Relaxed structures from a DFT study of Ni(CO)4 adsorbed on Al/Ni-terminated NiAl(110) precovered with 6.4 CO per nm²

They can include metastable forms and reference structures, such as a clean host or a free molecule. Learned potentials proposed many of the starting structures, and made any amorphous part.

A slab (Al32C10Ni33O10), relaxed in rev-vdW-DF2 with the first 32 atoms held:
85
Lattice="9.9787 0 0 -3.3262 9.408 0 0 0 27.5" pbc="T T F"
Ni 0 0 6
Al 2.495 0 6
Ni 4.989 0 6
Al 7.484 0 6
Al -0.832 2.352 6
Ni 1.663 2.352 6
Al 4.158 2.352 6
Ni 6.652 2.352 6
Ni -1.663 4.704 6
Al 0.832 4.704 6
Ni 3.326 4.704 6
Al 5.821 4.704 6
Al -2.495 7.056 6
Ni 0 7.056 6
Al 2.495 7.056 6
Ni 4.989 7.056 6
Al 0.832 1.176 8.037
Ni 3.326 1.176 8.037
Al 5.821 1.176 8.037
Ni 8.316 1.176 8.037
Ni 0 3.528 8.037
Al 2.495 3.528 8.037
Ni 4.989 3.528 8.037
Al 7.484 3.528 8.037
Al -0.832 5.88 8.037
Ni 1.663 5.88 8.037
Al 4.158 5.88 8.037
Ni 6.653 5.88 8.037
Ni -1.663 8.232 8.037
Al 0.832 8.232 8.037
Ni 3.326 8.232 8.037
Al 5.821 8.232 8.037
Ni 0.013 0.006 10.019
Ni 5.007 0.013 10.022
Ni 1.641 2.342 10.021
Ni 6.637 2.343 10.016
Al -0.832 2.37 10.056
Al 4.159 2.374 10.056
Al 0.806 4.701 10.089
Ni 3.293 4.699 10.103
Al 5.796 4.703 10.091
Ni 8.281 4.692 10.105
Al -2.473 7.059 10.091
Ni 0.03 7.066 10.104
Al 2.514 7.063 10.09
Ni 5.021 7.07 10.096
Al -0.835 9.389 10.057
Al 4.152 9.39 10.058
Ni 3.322 1.181 11.931
Ni 8.309 1.176 11.93
Al 0.827 1.171 12.107
Al 5.81 1.192 12.115
Al 2.394 3.476 12.075
Al 7.385 3.474 12.084
Al -0.831 5.877 12.068
Al 4.156 5.898 12.062
Al 0.917 8.292 12.081
Al 5.904 8.285 12.082
Ni -0.133 3.488 12.236
Ni 4.843 3.515 12.232
Ni 1.659 5.883 12.185
Ni 6.658 5.881 12.192
Ni -1.538 8.264 12.235
Ni 3.443 8.277 12.244
C -0.337 3.481 13.993
C 4.561 3.723 13.959
C 1.652 5.867 13.954
C 6.687 5.867 13.962
C -1.323 8.186 13.984
C 3.644 8.24 13.996
O -0.482 3.468 15.138
O 4.37 3.871 15.092
O 1.648 5.855 15.109
O 6.706 5.859 15.117
O -1.174 8.134 15.13
O 3.785 8.222 15.144
O 2.067 1.767 15.703
O 6.816 1.879 15.789
C 2.976 1.454 16.333
C 5.907 1.522 16.393
Ni 4.434 1.004 17.298
C 1.14 8.618 17.591
O 1.158 7.49 17.782
C 4.364 1.874 18.887
O 4.312 2.442 19.88

A slab (Al32C10Ni33O10), relaxed in rev-vdW-DF2 with the first 32 atoms held:
85
Lattice="9.9787 0 0 -3.3262 9.408 0 0 0 27.5" pbc="T T F"
Ni 0 0 6
Al 2.495 0 6
Ni 4.989 0 6
Al 7.484 0 6
Al -0.832 2.352 6
Ni 1.663 2.352 6
Al 4.158 2.352 6
Ni 6.652 2.352 6
Ni -1.663 4.704 6
Al 0.832 4.704 6
Ni 3.326 4.704 6
Al 5.821 4.704 6
Al -2.495 7.056 6
Ni 0 7.056 6
Al 2.495 7.056 6
Ni 4.989 7.056 6
Al 0.832 1.176 8.037
Ni 3.326 1.176 8.037
Al 5.821 1.176 8.037
Ni 8.316 1.176 8.037
Ni 0 3.528 8.037
Al 2.495 3.528 8.037
Ni 4.989 3.528 8.037
Al 7.484 3.528 8.037
Al -0.832 5.88 8.037
Ni 1.663 5.88 8.037
Al 4.158 5.88 8.037
Ni 6.653 5.88 8.037
Ni -1.663 8.232 8.037
Al 0.832 8.232 8.037
Ni 3.326 8.232 8.037
Al 5.821 8.232 8.037
Al 7.505 0.015 10.047
Ni 1.639 2.364 10.032
Al 4.16 2.374 10.048
Al 2.49 7.031 10.049
Ni 5.015 7.043 10.036
Al -0.853 9.395 10.048
Ni 1.662 9.406 9.983
Ni 0.001 0.005 10.1
Ni 6.643 2.343 10.086
Al 9.137 2.354 10.096
Ni -1.662 4.706 10.081
Al 0.828 4.71 10.097
Ni 3.322 4.7 10.108
Al 5.821 4.699 10.094
Al -2.487 7.059 10.095
Ni 0.007 7.067 10.084
Ni 3.305 1.184 11.922
Ni 3.344 8.223 11.921
Al 5.769 1.113 12.07
Al 0.833 1.212 12.102
Al 2.457 3.503 12.1
Al 7.455 3.515 12.06
Al -0.817 5.909 12.062
Al 4.187 5.9 12.087
Al 5.814 8.212 12.094
Al 0.88 8.291 12.075
Ni 8.258 1.125 12.215
Ni 4.938 3.461 12.213
Ni -0.048 3.558 12.23
Ni 1.712 5.939 12.219
Ni 6.677 5.871 12.23
Ni -1.61 8.296 12.215
C 8.076 1.058 13.969
C 4.946 3.317 13.976
C -0.241 3.711 13.979
C 6.748 5.813 13.998
C 1.805 6.051 13.98
C -1.434 8.319 13.971
O 7.93 1.005 15.115
O 4.961 3.205 15.125
O -0.385 3.827 15.121
O 1.876 6.142 15.13
O -1.296 8.333 15.119
O 6.804 5.767 15.15
O 2.182 2.076 15.619
C 1.536 1.757 16.516
O 5.877 8.067 17.143
C 6.368 9.058 17.444
Ni 0.464 1.244 17.868
C 9.107 2.459 18.049
O 8.256 3.22 18.138
C 1.401 1.109 19.414
O 2 1.025 20.387

A slab (Al32C10Ni33O10), relaxed in rev-vdW-DF2 with the first 32 atoms held:
85
Lattice="9.9787 0 0 -3.3262 9.408 0 0 0 27.5" pbc="T T F"
Ni 0 0 6
Al 2.495 0 6
Ni 4.989 0 6
Al 7.484 0 6
Al -0.832 2.352 6
Ni 1.663 2.352 6
Al 4.158 2.352 6
Ni 6.652 2.352 6
Ni -1.663 4.704 6
Al 0.832 4.704 6
Ni 3.326 4.704 6
Al 5.821 4.704 6
Al -2.495 7.056 6
Ni 0 7.056 6
Al 2.495 7.056 6
Ni 4.989 7.056 6
Al 0.832 1.176 8.037
Ni 3.326 1.176 8.037
Al 5.821 1.176 8.037
Ni 8.316 1.176 8.037
Ni 0 3.528 8.037
Al 2.495 3.528 8.037
Ni 4.989 3.528 8.037
Al 7.484 3.528 8.037
Al -0.832 5.88 8.037
Ni 1.663 5.88 8.037
Al 4.158 5.88 8.037
Ni 6.653 5.88 8.037
Ni -1.663 8.232 8.037
Al 0.832 8.232 8.037
Ni 3.326 8.232 8.037
Al 5.821 8.232 8.037
Al 4.15 2.324 10.049
Ni 6.675 2.331 10.028
Al 0.816 4.693 10.048
Ni 3.33 4.7 9.991
Al 5.844 4.717 10.049
Ni -0.014 7.071 10.018
Al 2.502 7.075 10.049
Ni 0 0.002 10.092
Al 2.489 0.006 10.101
Al -0.824 2.354 10.091
Ni 1.669 2.364 10.083
Ni -1.657 4.714 10.106
Ni 4.982 7.045 10.085
Al 7.478 7.061 10.099
Ni 1.657 9.399 10.103
Al 4.159 9.398 10.092
Ni 5.006 3.512 11.918
Ni 1.655 5.888 11.926
Al 0.845 1.219 12.07
Al 5.848 1.189 12.079
Al 7.474 3.493 12.073
Al 2.539 3.583 12.088
Al 4.126 5.812 12.087
Al -0.816 5.937 12.09
Al 0.792 8.204 12.098
Al 5.793 8.204 12.069
Ni 3.378 1.23 12.224
Ni 8.339 1.157 12.224
Ni 0.04 3.607 12.205
Ni 6.625 5.81 12.219
Ni 3.278 8.158 12.211
Ni -1.722 8.281 12.243
C 8.37 1.137 13.993
C 3.497 1.267 13.986
C 0.074 3.686 13.966
C 6.676 5.678 13.98
C 3.281 8.05 13.97
C -1.958 8.444 13.991
O 8.388 1.125 15.147
O 3.585 1.292 15.138
O 0.1 3.74 15.121
O 6.72 5.58 15.131
O 3.289 7.965 15.124
O -2.134 8.566 15.126
O 3.985 4.319 15.521
O 0.295 7.004 15.829
C 3.288 4.733 16.337
C 0.98 6.412 16.537
Ni 2.122 5.423 17.522
C 1.218 4.081 18.346
C 2.986 6.458 18.739
O 0.639 3.223 18.836
O 3.538 7.122 19.491

A slab (Al32C10Ni33O10), relaxed in rev-vdW-DF2 with the first 32 atoms held:
85
Lattice="9.9787 0 0 -3.3262 9.408 0 0 0 27.5" pbc="T T F"
Ni 0 0 6
Al 2.495 0 6
Ni 4.989 0 6
Al 7.484 0 6
Al -0.832 2.352 6
Ni 1.663 2.352 6
Al 4.158 2.352 6
Ni 6.652 2.352 6
Ni -1.663 4.704 6
Al 0.832 4.704 6
Ni 3.326 4.704 6
Al 5.821 4.704 6
Al -2.495 7.056 6
Ni 0 7.056 6
Al 2.495 7.056 6
Ni 4.989 7.056 6
Al 0.832 1.176 8.037
Ni 3.326 1.176 8.037
Al 5.821 1.176 8.037
Ni 8.316 1.176 8.037
Ni 0 3.528 8.037
Al 2.495 3.528 8.037
Ni 4.989 3.528 8.037
Al 7.484 3.528 8.037
Al -0.832 5.88 8.037
Ni 1.663 5.88 8.037
Al 4.158 5.88 8.037
Ni 6.653 5.88 8.037
Ni -1.663 8.232 8.037
Al 0.832 8.232 8.037
Ni 3.326 8.232 8.037
Al 5.821 8.232 8.037
Ni 6.657 2.369 10.018
Ni 8.311 4.683 10.021
Ni 4.994 7.079 10.021
Ni 6.652 9.392 10.018
Ni 4.99 0.034 10.105
Ni 1.662 2.316 10.096
Al -0.815 2.363 10.058
Al 4.152 2.373 10.091
Al 0.834 4.681 10.09
Ni 3.323 4.734 10.103
Al 5.803 4.695 10.056
Ni 0.003 7.022 10.104
Al -2.476 7.064 10.057
Al 2.491 7.079 10.089
Al -0.825 9.384 10.092
Al 4.142 9.401 10.056
Ni 8.317 1.179 11.929
Ni 6.65 5.879 11.931
Al 0.813 1.076 12.081
Al 5.842 1.282 12.085
Al 2.484 3.52 12.061
Al 7.473 3.53 12.114
Al -0.854 5.776 12.082
Al 4.179 5.987 12.075
Al 0.839 8.229 12.07
Al 5.829 8.234 12.105
Ni 3.331 1.165 12.193
Ni 0.005 3.399 12.244
Ni 4.961 3.665 12.229
Ni 1.665 5.879 12.185
Ni -1.647 8.099 12.238
Ni 3.325 8.367 12.236
C 3.351 1.141 13.963
C 0.128 3.215 13.994
C 4.683 3.857 13.96
C 1.686 5.889 13.954
C -1.516 7.915 13.988
C 3.277 8.554 13.995
O 3.364 1.123 15.117
O 0.208 3.083 15.141
O 4.49 3.985 15.094
O 1.703 5.897 15.109
O -1.429 7.787 15.134
O 3.252 8.69 15.141
O 7.195 2.33 15.711
O 5.686 6.83 15.831
C 7.234 3.284 16.352
C 6.298 6.059 16.424
Ni 7.245 4.807 17.318
C -1.032 5.383 17.588
O 0.037 5.747 17.771
C 6.466 4.497 18.925
O 5.966 4.295 19.936

A slab (Al32C10Ni33O10), relaxed in rev-vdW-DF2 with the first 32 atoms held:
85
Lattice="9.9787 0 0 -3.3262 9.408 0 0 0 27.5" pbc="T T F"
Ni 0 0 6
Al 2.495 0 6
Ni 4.989 0 6
Al 7.484 0 6
Al -0.832 2.352 6
Ni 1.663 2.352 6
Al 4.158 2.352 6
Ni 6.652 2.352 6
Ni -1.663 4.704 6
Al 0.832 4.704 6
Ni 3.326 4.704 6
Al 5.821 4.704 6
Al -2.495 7.056 6
Ni 0 7.056 6
Al 2.495 7.056 6
Ni 4.989 7.056 6
Al 0.832 1.176 8.037
Ni 3.326 1.176 8.037
Al 5.821 1.176 8.037
Ni 8.316 1.176 8.037
Ni 0 3.528 8.037
Al 2.495 3.528 8.037
Ni 4.989 3.528 8.037
Al 7.484 3.528 8.037
Al -0.832 5.88 8.037
Ni 1.663 5.88 8.037
Al 4.158 5.88 8.037
Ni 6.653 5.88 8.037
Ni -1.663 8.232 8.037
Al 0.832 8.232 8.037
Ni 3.326 8.232 8.037
Al 5.821 8.232 8.037
Ni 4.988 0.003 9.983
Al 7.503 0.014 10.047
Ni 1.636 2.366 10.036
Al 4.161 2.378 10.049
Al 2.49 7.035 10.048
Ni 5.011 7.044 10.032
Al -0.854 9.394 10.048
Ni 6.645 2.343 10.085
Al 9.138 2.35 10.095
Al 0.829 4.711 10.095
Ni 3.329 4.708 10.106
Al 5.823 4.699 10.098
Ni 8.313 4.703 10.081
Al -2.487 7.054 10.097
Ni 0.007 7.065 10.087
Ni 6.65 9.403 10.1
Ni 3.306 1.188 11.921
Ni 3.343 8.225 11.921
Al 5.769 1.119 12.075
Al 0.835 1.198 12.092
Al 2.464 3.511 12.087
Al 7.468 3.501 12.063
Al -0.807 5.895 12.062
Al 4.191 5.906 12.1
Al 5.816 8.197 12.1
Al 0.878 8.298 12.072
Ni 8.258 1.113 12.214
Ni -0.025 3.537 12.231
Ni 4.939 3.471 12.22
Ni 6.696 5.851 12.234
Ni 1.708 5.951 12.213
Ni -1.611 8.287 12.218
C 8.074 1.094 13.968
C 4.849 3.36 13.981
C -0.087 3.581 13.999
C 6.889 5.706 13.984
C 1.681 6.096 13.974
C -1.456 8.361 13.975
O 7.931 1.082 15.115
O 4.78 3.27 15.131
O 7.034 5.598 15.126
O 1.652 6.208 15.123
O -1.334 8.419 15.123
O -0.136 3.614 15.152
O 4.423 7.315 15.52
C 5.008 7.634 16.458
O 0.709 1.263 17.208
C 0.17 0.291 17.486
Ni 5.981 8.144 17.882
C 7.234 6.874 18.213
O -1.95 6.071 18.399
C 4.913 8.369 19.33
O 4.227 8.514 20.236

A slab (Al32C6Ni32O6), relaxed in rev-vdW-DF2 with the first 32 atoms held:
76
Lattice="9.9787 0 0 -3.3262 9.408 0 0 0 27.5" pbc="T T F"
Ni 0 0 6
Al 2.495 0 6
Ni 4.989 0 6
Al 7.484 0 6
Al -0.832 2.352 6
Ni 1.663 2.352 6
Al 4.158 2.352 6
Ni 6.652 2.352 6
Ni -1.663 4.704 6
Al 0.832 4.704 6
Ni 3.326 4.704 6
Al 5.821 4.704 6
Al -2.495 7.056 6
Ni 0 7.056 6
Al 2.495 7.056 6
Ni 4.989 7.056 6
Al 0.832 1.176 8.037
Ni 3.326 1.176 8.037
Al 5.821 1.176 8.037
Ni 8.316 1.176 8.037
Ni 0 3.528 8.037
Al 2.495 3.528 8.037
Ni 4.989 3.528 8.037
Al 7.484 3.528 8.037
Al -0.832 5.88 8.037
Ni 1.663 5.88 8.037
Al 4.158 5.88 8.037
Ni 6.653 5.88 8.037
Ni -1.663 8.232 8.037
Al 0.832 8.232 8.037
Ni 3.326 8.232 8.037
Al 5.821 8.232 8.037
Al 4.15 2.328 10.047
Ni 6.674 2.337 10.028
Al 0.812 4.688 10.047
Ni 3.326 4.704 9.986
Al 5.841 4.72 10.046
Ni -0.021 7.071 10.028
Al 2.503 7.08 10.047
Ni 0 0 10.085
Al 2.49 0.006 10.098
Ni 4.989 0 10.097
Al -0.824 2.349 10.098
Ni 1.667 2.357 10.093
Ni -1.663 4.704 10.096
Ni 4.986 7.051 10.093
Al 7.476 7.059 10.098
Al 4.163 9.402 10.098
Ni 5.005 3.517 11.917
Ni 1.649 5.89 11.917
Al 0.846 1.195 12.081
Al 5.849 1.196 12.08
Al 7.475 3.495 12.08
Al 2.538 3.589 12.078
Al 4.114 5.819 12.078
Al -0.822 5.912 12.08
Al 0.804 8.212 12.08
Al 5.807 8.212 12.081
Ni 3.37 1.24 12.215
Ni 8.343 1.157 12.241
Ni 0.046 3.589 12.215
Ni 6.606 5.818 12.215
Ni -1.689 8.249 12.241
Ni 3.283 8.169 12.215
C 8.389 1.125 14.009
C 3.463 1.376 13.974
C 0.141 3.724 13.974
C 6.506 5.686 13.974
C 3.186 8.036 13.974
C -1.73 8.278 14.009
O 3.537 1.485 15.122
O 0.217 3.832 15.122
O 6.425 5.58 15.122
O 3.109 7.93 15.122
O 8.422 1.101 15.163
O -1.758 8.297 15.164
